Relaxed structures: P4132 Ta3Al2C(110) on R-3m RbLuS2(0001)

2 cells of Ta3Al2C(110) on 10 of RbLuS2(0001), with [001] along [1-100]; the film is strained by −0.9% and −2.9% in the plane and +1.4% along its normal. The learned potential PET-MAD placed the film on the substrate, for up to three pairs of terminations. DFT then relaxed up to 6 Å on each side of the interface, with the rest of the substrate held and the rest of the film rigid, and the same atoms of each slab alone.

The interface (48 Al, 24 C, 30 Lu, 30 Rb, 60 S and 72 Ta atoms), relaxed in r2SCAN+rVV10:
264
Lattice="-5.9229 -3.4196 0 9.8715 -17.0979 0 0 0 51.84" pbc="T T F"
Rb 5.902 -17.11 6.61
Rb 3.927 -13.691 6.61
Rb 1.953 -10.271 6.61
Rb -0.021 -6.851 6.61
Rb -1.996 -3.432 6.61
S 3.939 -18.24 8.689
S 1.965 -14.821 8.689
S 5.921 -14.817 8.68
S -0.01 -11.401 8.689
S 3.946 -11.398 8.68
S -1.984 -7.981 8.689
S 1.972 -7.978 8.68
S -3.958 -4.562 8.689
S -0.002 -4.559 8.68
S -1.976 -1.139 8.68
Lu 5.899 -19.388 10.143
Lu 3.924 -15.969 10.143
Lu 7.904 -15.954 10.123
Lu 1.95 -12.549 10.143
Lu 5.93 -12.534 10.123
Lu -0.024 -9.129 10.143
Lu 3.956 -9.114 10.123
Lu -1.998 -5.71 10.143
Lu 1.981 -5.695 10.123
Lu 0.007 -2.275 10.123
S 5.926 -17.094 11.59
S 9.86 -17.102 11.59
S 3.952 -13.674 11.59
S 7.885 -13.683 11.59
S 1.977 -10.255 11.59
S 5.911 -10.263 11.59
S 0.003 -6.835 11.59
S 3.937 -6.843 11.59
S -1.971 -3.415 11.59
S 1.962 -3.424 11.59
Rb 3.949 -18.238 13.909
Rb 1.974 -14.818 13.909
Rb 5.923 -14.818 13.909
Rb 0 -11.399 13.909
Rb 3.949 -11.399 13.909
Rb -1.974 -7.979 13.909
Rb 1.974 -7.979 13.909
Rb -3.949 -4.559 13.909
Rb 0 -4.559 13.909
Rb -1.974 -1.14 13.909
S 3.949 -15.958 16.267
S 7.897 -15.958 16.267
S 1.974 -12.538 16.267
S 5.923 -12.538 16.267
S 0 -9.119 16.267
S 3.949 -9.119 16.267
S -1.974 -5.699 16.267
S 1.974 -5.699 16.267
S -3.949 -2.28 16.267
S 0 -2.28 16.267
Lu 5.923 -17.098 17.709
Lu 3.949 -13.678 17.709
Lu 7.897 -13.678 17.709
Lu 1.974 -10.259 17.709
Lu 5.923 -10.259 17.709
Lu 0 -6.839 17.709
Lu 3.949 -6.839 17.709
Lu -1.974 -3.42 17.709
Lu 1.974 -3.42 17.709
Lu 0 0 17.709
S 3.949 -18.238 19.151
S 1.974 -14.818 19.151
S 5.923 -14.818 19.151
S 0 -11.399 19.151
S 3.949 -11.399 19.151
S -1.974 -7.979 19.151
S 1.974 -7.979 19.151
S -3.949 -4.559 19.151
S 0 -4.559 19.151
S -1.974 -1.14 19.151
Rb 3.949 -15.958 21.509
Rb 7.897 -15.958 21.509
Rb 1.974 -12.538 21.509
Rb 5.923 -12.538 21.509
Rb 0 -9.119 21.509
Rb 3.949 -9.119 21.509
Rb -1.974 -5.699 21.509
Rb 1.974 -5.699 21.509
Rb -3.949 -2.28 21.509
Rb 0 -2.28 21.509
S 1.984 -17.103 23.821
S 5.92 -17.111 23.846
S -0.003 -13.66 23.844
S 3.95 -13.664 23.834
S 1.971 -10.266 23.872
S 3.953 -6.851 23.853
S -3.953 -6.821 23.852
S -0.001 -6.832 23.853
S -1.962 -3.41 23.876
S 0.003 -0.007 23.86
Lu 3.917 -18.25 25.311
Lu 7.899 -18.204 25.316
Lu 1.979 -14.823 25.271
Lu 5.947 -14.817 25.271
Lu -0.022 -11.412 25.321
Lu 3.968 -11.387 25.298
Lu -1.996 -7.982 25.304
Lu 1.987 -7.964 25.306
Lu -3.946 -4.555 25.312
Lu 0.028 -4.56 25.309
S 5.904 -19.365 26.704
S 3.944 -15.952 26.665
S 7.876 -15.947 26.744
S 1.983 -12.574 26.733
S 5.967 -12.518 26.659
S -0.027 -9.1 26.678
S -1.963 -5.715 26.724
S 1.991 -5.691 26.712
S 3.956 -9.134 26.777
S 0.03 -2.25 26.761
Rb -1.975 -3.42 28.719
Rb 4.169 -13.674 28.758
Rb 1.774 -10.289 28.768
Rb 5.733 -17.113 28.914
Rb 0.137 -6.853 28.924
Al 2.17 -16.509 31.222
Al 8.638 -15.754 31.227
Al -2.782 -7.975 31.238
Al 3.689 -7.211 31.226
Ta 1.35 -13.812 31.281
Ta 4.512 -9.903 31.281
Ta -3.585 -5.293 31.295
Ta -0.421 -1.343 31.289
Al 0.624 -3.935 31.809
Al -4.633 -2.698 31.806
Al 5.588 -12.47 31.851
Al 0.271 -11.249 31.863
C 5.4 -16.134 32.121
C 0.462 -7.589 32.129
Ta 6.921 -17.633 32.466
Ta 3.883 -14.64 32.467
Ta 1.98 -9.082 32.47
Ta -1.059 -6.092 32.47
Ta 2.932 -11.86 32.709
Ta -2.004 -3.314 32.721
Ta 4.111 -17.436 33.142
Ta 6.692 -14.835 33.14
Ta -0.831 -8.888 33.144
Ta 1.752 -6.289 33.148
C 2.041 -13.779 33.247
C 3.822 -9.942 33.248
C -2.897 -5.236 33.254
C -1.113 -1.39 33.25
Ta -0.03 -13.57 33.755
Ta -4.967 -5.023 33.757
Ta 8.899 -16.483 34.111
Ta 1.9 -15.785 34.106
Ta 3.964 -7.938 34.109
Ta -3.037 -7.24 34.114
Al 5.728 -19.423 34.425
Al 5.07 -12.849 34.436
Al 0.794 -10.873 34.441
Al 0.134 -4.3 34.428
C 2.439 -17.844 34.492
C -2.499 -9.299 34.496
Al 6.332 -17.019 35.192
Al 4.47 -15.254 35.19
Al 1.395 -8.469 35.194
Al -0.468 -6.704 35.192
Ta 2.376 -13.189 35.324
Ta 3.487 -10.534 35.325
Ta -2.561 -4.639 35.327
Ta -1.449 -1.985 35.327
Ta 3.868 -17.984 36.145
Ta 6.934 -14.287 36.145
Ta -1.07 -9.435 36.147
Ta 1.995 -5.739 36.146
Al -0.318 -12.312 36.312
Al 6.182 -11.412 36.31
Al -5.252 -3.76 36.309
Al 1.243 -2.863 36.31
Al 8.158 -16.755 37.021
Al 2.641 -15.515 37.017
C 2.932 -11.862 36.989
Al 3.222 -8.206 37.021
Al -2.294 -6.966 37.017
C -2.003 -3.313 36.989
Ta 6.359 -18.883 37.394
Ta 4.439 -13.387 37.389
Ta 1.423 -10.334 37.394
Ta -0.496 -4.839 37.389
Ta 5.398 -16.134 37.807
Ta 0.462 -7.585 37.807
C 4.541 -18.071 38.271
C 6.256 -14.202 38.269
Ta 1.676 -13.102 38.269
Ta 4.189 -10.621 38.27
C -0.395 -9.522 38.271
C 1.321 -5.653 38.269
Ta -3.26 -4.554 38.269
Ta -0.746 -2.072 38.27
Ta 2.438 -17.846 38.733
Ta -2.498 -9.297 38.733
Ta 4.343 -20.053 39.148
Ta 6.46 -12.222 39.146
Ta -0.592 -11.504 39.148
Ta 1.524 -3.673 39.146
Al 7.525 -17.126 39.52
Al 3.277 -15.148 39.517
C -0.029 -13.573 39.549
Al 2.589 -8.577 39.52
Al -1.659 -6.599 39.517
C -4.965 -5.024 39.549
Al 3.869 -12.737 40.233
Al 1.993 -10.982 40.236
Al -1.066 -4.189 40.233
Al -2.943 -2.433 40.236
Ta 4.814 -17.451 40.38
Ta 5.987 -14.82 40.383
Ta -0.122 -8.902 40.38
Ta 1.051 -6.271 40.383
Ta 1.402 -13.748 41.2
Ta 4.459 -9.977 41.202
Ta -3.534 -5.199 41.2
Ta -0.477 -1.429 41.202
Al 2.134 -16.59 41.324
Al 8.667 -15.683 41.322
Al -2.802 -8.041 41.324
Al 3.731 -7.134 41.322
C 5.402 -16.139 42.015
C 0.467 -7.59 42.015
Al 5.127 -19.769 42.101
Al 5.671 -12.505 42.102
Al 0.191 -11.22 42.101
Al 0.736 -3.956 42.102
Ta 6.92 -17.638 42.385
Ta 3.878 -14.636 42.388
Ta 1.984 -9.089 42.385
Ta -1.057 -6.087 42.388
Ta 2.929 -11.863 42.771
Ta -2.006 -3.314 42.771
C 2.093 -13.765 43.294
C 3.767 -9.961 43.293
C -2.843 -5.216 43.294
C -1.168 -1.412 43.293
Ta 4.231 -17.35 43.402
Ta 6.566 -14.924 43.401
Ta -0.705 -8.801 43.402
Ta 1.63 -6.375 43.401
Ta -0.033 -13.574 43.763
Ta -4.969 -5.025 43.763
Ta 8.908 -16.484 44.068
Ta 1.892 -15.79 44.068
Ta 3.972 -7.935 44.068
Ta -3.044 -7.242 44.068
C 2.439 -17.848 44.357
C -2.497 -9.299 44.357
Al 5.104 -12.76 44.714
Al 0.758 -10.975 44.717
Al 0.168 -4.211 44.714
Al -4.177 -2.427 44.717
Ta 3.404 -10.547 45.248
Ta -1.531 -1.998 45.248
Al 6.418 -17.048 45.266
Al 4.386 -15.232 45.269
Ta 2.46 -13.19 45.25
Al 1.482 -8.499 45.266
Al -0.55 -6.683 45.269
Ta -2.476 -4.641 45.25

The strained slab of P4132 Ta3Al2C(110) alone (48 Al, 24 C and 72 Ta atoms), relaxed in r2SCAN+rVV10:
144
Lattice="-5.9229 -3.4196 0 9.8715 -17.0979 0 0 0 28" pbc="T T F"
Al 2.18 -16.504 6.961
Al 8.629 -15.76 6.961
Ta 1.36 -13.81 7.025
Ta 4.514 -9.904 7.025
Al -2.756 -7.955 6.961
Al 3.694 -7.211 6.961
Ta -3.576 -5.261 7.025
Ta -0.422 -1.355 7.025
Al 5.567 -12.481 7.515
Al 0.306 -11.233 7.516
Al 0.631 -3.932 7.515
Al -4.629 -2.685 7.516
C 5.405 -16.132 7.894
C 0.469 -7.583 7.894
Ta 6.917 -17.629 8.191
Ta 3.893 -14.634 8.19
Ta 1.981 -9.08 8.191
Ta -1.043 -6.085 8.19
Ta 2.937 -11.857 8.456
Ta -1.999 -3.308 8.456
Ta 4.11 -17.44 8.875
Ta 6.699 -14.823 8.875
Ta -0.825 -8.891 8.875
Ta 1.764 -6.274 8.875
C 2.046 -13.782 8.98
C 3.828 -9.932 8.98
C -2.89 -5.234 8.98
C -1.108 -1.383 8.98
Ta -0.025 -13.567 9.487
Ta -4.96 -5.018 9.487
Ta 8.898 -16.481 9.844
Ta 1.912 -15.783 9.843
Ta 3.962 -7.932 9.844
Ta -3.024 -7.234 9.843
Al 5.73 -19.42 10.153
C 2.443 -17.841 10.23
Al 5.079 -12.843 10.152
Al 0.795 -10.871 10.153
C -2.492 -9.293 10.23
Al 0.144 -4.294 10.152
Al 6.335 -17.017 10.924
Al 4.476 -15.246 10.921
Al 1.399 -8.468 10.924
Al -0.46 -6.697 10.921
Ta 2.383 -13.185 11.056
Ta 3.491 -10.529 11.057
Ta -2.553 -4.636 11.056
Ta -1.445 -1.98 11.057
Ta 3.874 -17.979 11.877
Ta 6.936 -14.284 11.876
Ta -1.062 -9.43 11.877
Ta 2.001 -5.735 11.876
Al -0.311 -12.305 12.041
Al 6.185 -11.409 12.04
Al -5.247 -3.756 12.041
Al 1.249 -2.86 12.04
Al 2.647 -15.511 12.747
C 2.938 -11.858 12.72
Al -2.289 -6.962 12.747
C -1.998 -3.309 12.72
Al 8.163 -16.75 12.752
Al 3.227 -8.202 12.752
Ta 6.364 -18.879 13.124
Ta 4.444 -13.383 13.12
Ta 1.428 -10.33 13.124
Ta -0.491 -4.834 13.12
Ta 5.403 -16.13 13.537
Ta 0.468 -7.581 13.537
C 4.546 -18.067 14.002
C 6.262 -14.198 14
Ta 1.681 -13.098 13.999
Ta 4.195 -10.617 14
C -0.39 -9.518 14.002
C 1.326 -5.649 14
Ta -3.254 -4.549 13.999
Ta -0.741 -2.068 14
Ta 2.443 -17.842 14.464
Ta -2.493 -9.293 14.464
Ta 4.349 -20.049 14.879
Ta 6.465 -12.218 14.877
Ta -0.587 -11.5 14.879
Ta 1.529 -3.669 14.877
Al 3.282 -15.143 15.247
Al -1.654 -6.595 15.247
Al 7.53 -17.122 15.251
C -0.024 -13.569 15.28
Al 2.595 -8.573 15.251
C -4.96 -5.02 15.28
Al 3.874 -12.733 15.964
Al 1.998 -10.978 15.966
Al -1.061 -4.184 15.964
Al -2.938 -2.429 15.966
Ta 4.819 -17.446 16.111
Ta 5.992 -14.816 16.113
Ta -0.117 -8.898 16.111
Ta 1.057 -6.267 16.113
Ta 1.407 -13.744 16.931
Ta 4.464 -9.973 16.932
Ta -3.529 -5.195 16.931
Ta -0.471 -1.424 16.932
Al 2.139 -16.586 17.055
Al 8.672 -15.679 17.052
Al -2.797 -8.037 17.055
Al 3.736 -7.13 17.052
C 5.408 -16.134 17.746
C 0.472 -7.585 17.746
Al 5.132 -19.765 17.832
Al 5.676 -12.501 17.833
Al 0.196 -11.216 17.832
Al 0.741 -3.952 17.833
Ta 6.925 -17.634 18.116
Ta 3.884 -14.632 18.118
Ta 1.99 -9.085 18.116
Ta -1.052 -6.083 18.118
Ta 2.935 -11.859 18.501
Ta -2.001 -3.31 18.501
C 2.098 -13.761 19.025
C 3.773 -9.956 19.023
C -2.838 -5.212 19.025
C -1.163 -1.407 19.023
Ta 4.236 -17.345 19.132
Ta 6.571 -14.92 19.131
Ta -0.7 -8.796 19.132
Ta 1.635 -6.371 19.131
Ta -0.028 -13.57 19.494
Ta -4.964 -5.021 19.494
Ta 8.913 -16.48 19.798
Ta 1.897 -15.786 19.799
Ta 3.977 -7.931 19.798
Ta -3.038 -7.237 19.799
C 2.444 -17.844 20.088
C -2.491 -9.295 20.088
Al 5.109 -12.755 20.445
Al 0.764 -10.971 20.447
Al 0.174 -4.207 20.445
Al -4.172 -2.422 20.447
Al 6.423 -17.044 20.997
Al 4.391 -15.228 20.999
Ta 2.465 -13.186 20.981
Ta 3.41 -10.543 20.979
Al 1.488 -8.495 20.997
Al -0.544 -6.679 20.999
Ta -2.47 -4.637 20.981
Ta -1.526 -1.994 20.979

The interface (48 Al, 24 C, 30 Lu, 30 Rb, 60 S and 72 Ta atoms), relaxed in r2SCAN+rVV10:
264
Lattice="-5.9229 -3.4196 0 9.8715 -17.0979 0 0 0 53.76" pbc="T T F"
Rb 5.902 -17.11 7.057
Rb 3.927 -13.691 7.057
Rb 1.953 -10.271 7.057
Rb -0.021 -6.851 7.057
Rb -1.996 -3.432 7.057
S 3.939 -18.24 9.136
S 1.965 -14.821 9.136
S 5.921 -14.817 9.127
S -0.01 -11.401 9.136
S 3.946 -11.398 9.127
S -1.984 -7.981 9.136
S 1.972 -7.978 9.127
S -3.958 -4.562 9.136
S -0.002 -4.559 9.127
S -1.976 -1.139 9.127
Lu 5.899 -19.388 10.59
Lu 3.924 -15.969 10.59
Lu 7.904 -15.954 10.569
Lu 1.95 -12.549 10.59
Lu 5.93 -12.534 10.569
Lu -0.024 -9.129 10.59
Lu 3.956 -9.114 10.569
Lu -1.998 -5.71 10.59
Lu 1.981 -5.695 10.569
Lu 0.007 -2.275 10.569
S 5.926 -17.094 12.036
S 9.86 -17.102 12.037
S 3.952 -13.674 12.036
S 7.885 -13.683 12.037
S 1.977 -10.255 12.036
S 5.911 -10.263 12.037
S 0.003 -6.835 12.036
S 3.937 -6.843 12.037
S -1.971 -3.415 12.036
S 1.962 -3.424 12.037
Rb 3.949 -18.238 14.356
Rb 1.974 -14.818 14.356
Rb 5.923 -14.818 14.356
Rb 0 -11.399 14.356
Rb 3.949 -11.399 14.356
Rb -1.974 -7.979 14.356
Rb 1.974 -7.979 14.356
Rb -3.949 -4.559 14.356
Rb 0 -4.559 14.356
Rb -1.974 -1.14 14.356
S 3.949 -15.958 16.714
S 7.897 -15.958 16.714
S 1.974 -12.538 16.714
S 5.923 -12.538 16.714
S 0 -9.119 16.714
S 3.949 -9.119 16.714
S -1.974 -5.699 16.714
S 1.974 -5.699 16.714
S -3.949 -2.28 16.714
S 0 -2.28 16.714
Lu 5.923 -17.098 18.156
Lu 3.949 -13.678 18.156
Lu 7.897 -13.678 18.156
Lu 1.974 -10.259 18.156
Lu 5.923 -10.259 18.156
Lu 0 -6.839 18.156
Lu 3.949 -6.839 18.156
Lu -1.974 -3.42 18.156
Lu 1.974 -3.42 18.156
Lu 0 0 18.156
S 3.949 -18.238 19.598
S 1.974 -14.818 19.598
S 5.923 -14.818 19.598
S 0 -11.399 19.598
S 3.949 -11.399 19.598
S -1.974 -7.979 19.598
S 1.974 -7.979 19.598
S -3.949 -4.559 19.598
S 0 -4.559 19.598
S -1.974 -1.14 19.598
Rb 3.949 -15.958 21.956
Rb 7.897 -15.958 21.956
Rb 1.974 -12.538 21.956
Rb 5.923 -12.538 21.956
Rb 0 -9.119 21.956
Rb 3.949 -9.119 21.956
Rb -1.974 -5.699 21.956
Rb 1.974 -5.699 21.956
Rb -3.949 -2.28 21.956
Rb 0 -2.28 21.956
S 5.912 -17.11 24.299
S 0.006 -13.674 24.278
S 3.939 -13.687 24.287
S 7.897 -13.682 24.29
S 1.971 -10.256 24.277
S -1.967 -10.242 24.284
S -3.94 -6.831 24.306
S -0.009 -6.835 24.295
S -5.918 -3.425 24.304
S -1.983 -3.425 24.307
Lu 1.949 -14.831 25.745
Lu 5.934 -14.816 25.739
Lu -0.011 -11.395 25.739
Lu 3.965 -11.389 25.721
Lu 1.993 -7.962 25.727
Lu 3.927 -18.259 25.765
Lu -1.983 -7.98 25.771
Lu -3.96 -4.569 25.782
Lu 0.017 -4.549 25.756
Lu -1.965 -1.133 25.758
S 3.935 -15.96 27.14
S 1.971 -12.531 27.131
S 0.018 -9.118 27.15
S 3.965 -9.11 27.132
S 5.918 -19.371 27.175
S 7.886 -15.958 27.173
S 5.913 -12.537 27.16
S -1.96 -5.7 27.183
S 1.986 -5.701 27.159
S 0.002 -2.278 27.175
Rb 5.84 -17.061 29.342
Rb 3.882 -13.705 29.263
Rb 2.043 -10.252 29.259
Rb 0.07 -6.869 29.345
Rb -1.978 -3.41 29.337
Al 5.102 -19.779 32.47
C 5.393 -16.177 32.499
Al 5.691 -12.573 32.485
Al 0.156 -11.235 32.487
C 0.456 -7.632 32.502
Al 0.748 -4.031 32.471
Ta 6.855 -17.713 32.979
Ta 3.935 -14.647 32.982
Ta 1.913 -9.163 32.982
Ta -1.006 -6.096 32.977
Ta 2.924 -11.905 33.236
Ta -2.011 -3.355 33.242
C 2.059 -13.878 33.545
C 3.788 -9.931 33.546
C -2.878 -5.329 33.544
C -1.145 -1.382 33.545
Ta 4.128 -17.427 33.654
Ta 6.66 -14.931 33.654
Ta -0.812 -8.877 33.655
Ta 1.72 -6.382 33.655
Ta 5.885 -10.195 34.062
Ta 0.95 -1.646 34.058
Ta 8.921 -16.547 34.533
Ta 1.866 -15.811 34.535
Ta 3.982 -7.998 34.536
Ta -3.073 -7.262 34.532
Al 5.742 -19.468 34.919
C 2.432 -17.889 34.906
Al 5.042 -12.89 34.924
Al 0.805 -10.919 34.925
C 3.416 -5.92 34.907
Al 0.106 -4.34 34.919
Al 6.328 -17.06 35.633
Al 4.458 -15.3 35.633
Al 1.39 -8.51 35.635
Al -0.48 -6.749 35.632
Ta 2.362 -13.235 35.756
Ta 3.486 -10.575 35.757
Ta -2.575 -4.686 35.755
Ta -1.449 -2.026 35.756
Ta 3.854 -18.027 36.588
Ta 6.931 -14.332 36.588
Ta -1.084 -9.477 36.589
Ta 1.993 -5.782 36.588
Al -0.328 -12.367 36.722
Al 6.175 -11.442 36.722
Al -5.262 -3.818 36.721
Al 1.239 -2.894 36.72
Al 8.157 -16.803 37.448
Al 2.627 -15.556 37.446
C 2.923 -11.904 37.398
Al 3.22 -8.253 37.448
Al -2.309 -7.007 37.446
C -2.013 -3.355 37.397
Ta 6.351 -18.926 37.82
Ta 4.431 -13.431 37.816
Ta 1.415 -10.377 37.82
Ta -0.504 -4.882 37.816
Ta 5.39 -16.177 38.233
Ta 0.454 -7.628 38.233
C 4.533 -18.114 38.697
C 6.248 -14.245 38.696
Ta 1.668 -13.146 38.695
Ta 4.181 -10.664 38.696
C -0.403 -9.565 38.697
C 1.313 -5.696 38.696
Ta -3.268 -4.597 38.695
Ta -0.754 -2.115 38.696
Ta 8.353 -14.469 39.16
Ta 3.417 -5.92 39.16
Ta 4.335 -20.096 39.575
Ta 6.452 -12.265 39.573
Ta -0.6 -11.547 39.575
Ta 1.516 -3.716 39.573
Al 7.517 -17.169 39.947
Al 3.269 -15.191 39.944
Al 2.581 -8.62 39.947
Al -1.667 -6.642 39.944
C 5.885 -10.196 39.976
C 0.95 -1.647 39.976
Al 3.861 -12.78 40.66
Al 1.984 -11.025 40.662
Al -1.074 -4.231 40.66
Al -2.951 -2.476 40.662
Ta 4.813 -17.495 40.811
Ta 5.973 -14.86 40.815
Ta -0.123 -8.946 40.811
Ta 1.037 -6.311 40.815
Ta 1.398 -13.774 41.621
Ta 4.447 -10.036 41.623
Ta -3.538 -5.226 41.621
Ta -0.489 -1.487 41.623
Al 2.143 -16.635 41.77
Al 8.642 -15.723 41.77
Al -2.793 -8.086 41.77
Al 3.706 -7.174 41.77
Al 5.101 -19.825 42.49
C 5.393 -16.18 42.472
Al 5.683 -12.534 42.492
Al 0.165 -11.276 42.49
C 0.457 -7.632 42.472
Al 0.747 -3.985 42.492
Ta 6.894 -17.694 42.841
Ta 3.888 -14.664 42.844
Ta 1.958 -9.145 42.841
Ta -1.047 -6.115 42.844
Ta 2.923 -11.905 43.234
Ta -2.013 -3.356 43.234
Ta 4.118 -17.424 43.739
Ta 6.663 -14.934 43.739
C 2.073 -13.814 43.722
C 3.774 -9.996 43.72
Ta -0.817 -8.876 43.739
Ta 1.727 -6.385 43.739
C -2.863 -5.265 43.722
C -1.162 -1.447 43.72
Ta 5.884 -10.197 44.164
Ta 0.948 -1.648 44.164
Ta 8.916 -16.566 44.593
Ta 1.869 -15.795 44.595
Ta 3.98 -8.017 44.593
Ta -3.067 -7.246 44.595
Al 5.754 -19.467 45.002
C 8.353 -14.472 45.035
Al 5.03 -12.902 45.002
Al 0.818 -10.918 45.002
C 3.417 -5.923 45.035
Al 0.094 -4.353 45.002
Ta 2.41 -13.247 45.728
Ta 3.439 -10.568 45.725
Ta -2.526 -4.698 45.728
Ta -1.497 -2.019 45.725
Al 6.382 -17.028 45.821
Al 4.393 -15.336 45.835
Al 1.446 -8.479 45.821
Al -0.543 -6.787 45.835
Ta 3.843 -18.002 46.542
Ta 6.94 -14.369 46.542
Ta -1.093 -9.453 46.542
Ta 2.004 -5.82 46.542
Al -0.401 -12.344 46.776
Al 6.246 -11.468 46.769
Al -5.337 -3.795 46.776
Al 1.31 -2.919 46.769

The strained slab of P4132 Ta3Al2C(110) alone (48 Al, 24 C and 72 Ta atoms), relaxed in r2SCAN+rVV10:
144
Lattice="-5.9229 -3.4196 0 9.8715 -17.0979 0 0 0 28" pbc="T T F"
Al 5.098 -19.775 6.851
C 5.391 -16.178 6.888
Al 5.683 -12.582 6.851
Al 0.162 -11.226 6.851
C 0.455 -7.63 6.888
Al 0.747 -4.033 6.851
Ta 6.85 -17.701 7.322
Ta 3.931 -14.655 7.321
Ta 1.915 -9.152 7.322
Ta -1.005 -6.107 7.321
Ta 2.923 -11.904 7.622
Ta -2.013 -3.355 7.622
C 2.06 -13.877 7.913
C 3.785 -9.93 7.913
C -2.875 -5.328 7.913
C -1.151 -1.381 7.913
Ta 4.133 -17.428 8.037
Ta 6.648 -14.928 8.037
Ta -0.803 -8.88 8.037
Ta 1.713 -6.38 8.037
Ta 5.884 -10.194 8.442
Ta 0.948 -1.645 8.442
Ta 8.916 -16.547 8.905
Ta 1.865 -15.809 8.904
Ta 3.98 -7.998 8.905
Ta -3.071 -7.26 8.904
Al 5.741 -19.465 9.294
C 8.352 -14.468 9.277
Al 5.039 -12.891 9.293
Al 0.806 -10.916 9.294
C 3.416 -5.92 9.277
Al 0.104 -4.342 9.293
Al 6.327 -17.059 10.005
Al 4.454 -15.298 10.004
Al 1.391 -8.51 10.005
Al -0.482 -6.749 10.004
Ta 2.357 -13.232 10.13
Ta 3.488 -10.576 10.131
Ta -2.579 -4.683 10.13
Ta -1.448 -2.027 10.131
Ta 3.852 -18.028 10.964
Ta 6.929 -14.329 10.963
Ta -1.084 -9.479 10.964
Ta 1.994 -5.781 10.963
Al -0.328 -12.365 11.096
Al 6.173 -11.443 11.096
Al -5.264 -3.816 11.096
Al 1.238 -2.894 11.096
Al 8.154 -16.801 11.822
Al 2.626 -15.556 11.82
C 2.921 -11.903 11.771
Al 3.218 -8.252 11.822
Al -2.309 -7.007 11.82
C -2.014 -3.354 11.771
Ta 6.349 -18.926 12.194
Ta 4.43 -13.43 12.19
Ta 1.414 -10.377 12.194
Ta -0.506 -4.881 12.19
Ta 5.389 -16.177 12.607
Ta 0.453 -7.628 12.607
C 4.532 -18.113 13.071
C 6.247 -14.244 13.07
Ta 1.667 -13.145 13.069
Ta 4.18 -10.664 13.07
C -0.404 -9.564 13.071
C 1.311 -5.696 13.07
Ta -3.269 -4.596 13.069
Ta -0.756 -2.115 13.07
Ta 8.351 -14.469 13.534
Ta 3.416 -5.92 13.534
Ta 4.334 -20.095 13.949
Ta 6.451 -12.265 13.947
Ta -0.602 -11.546 13.949
Ta 1.515 -3.716 13.947
Al 7.516 -17.168 14.321
Al 3.267 -15.19 14.317
C 5.884 -10.196 14.35
Al 2.58 -8.619 14.321
Al -1.668 -6.641 14.317
C 0.948 -1.647 14.35
Al 3.86 -12.78 15.034
Al 1.983 -11.025 15.036
Al -1.076 -4.231 15.034
Al -2.953 -2.476 15.036
Ta 4.812 -17.495 15.185
Ta 5.971 -14.86 15.188
Ta -0.124 -8.946 15.185
Ta 1.036 -6.311 15.188
Ta 1.397 -13.774 15.995
Ta 4.446 -10.035 15.997
Ta -3.539 -5.225 15.995
Ta -0.49 -1.486 15.997
Al 2.142 -16.634 16.145
Al 8.641 -15.723 16.144
Al -2.794 -8.085 16.145
Al 3.705 -7.173 16.144
C 5.392 -16.18 16.846
C 0.456 -7.631 16.846
Al 5.099 -19.824 16.864
Al 5.681 -12.533 16.866
Al 0.164 -11.275 16.864
Al 0.746 -3.984 16.866
Ta 6.893 -17.694 17.215
Ta 3.887 -14.663 17.218
Ta 1.957 -9.145 17.215
Ta -1.049 -6.114 17.218
Ta 2.922 -11.904 17.608
Ta -2.014 -3.355 17.608
Ta 4.117 -17.424 18.113
Ta 6.662 -14.934 18.113
C 2.071 -13.814 18.096
C 3.773 -9.996 18.094
Ta -0.819 -8.875 18.113
Ta 1.726 -6.385 18.113
C -2.865 -5.265 18.096
C -1.163 -1.447 18.094
Ta 5.883 -10.196 18.538
Ta 0.947 -1.647 18.538
Ta 8.915 -16.566 18.967
Ta 1.867 -15.794 18.969
Ta 3.979 -8.017 18.967
Ta -3.068 -7.245 18.969
Al 5.753 -19.467 19.376
C 8.352 -14.471 19.409
Al 5.029 -12.901 19.375
Al 0.817 -10.918 19.376
C 3.416 -5.922 19.409
Al 0.093 -4.352 19.375
Ta 2.409 -13.246 20.102
Ta 3.438 -10.567 20.099
Ta -2.527 -4.697 20.102
Ta -1.498 -2.018 20.099
Al 6.381 -17.027 20.195
Al 4.392 -15.336 20.209
Al 1.445 -8.478 20.195
Al -0.544 -6.787 20.209
Ta 3.842 -18.002 20.916
Ta 6.939 -14.368 20.916
Ta -1.094 -9.453 20.916
Ta 2.003 -5.82 20.916
Al -0.403 -12.343 21.15
Al 6.245 -11.467 21.143
Al -5.338 -3.794 21.15
Al 1.309 -2.918 21.143
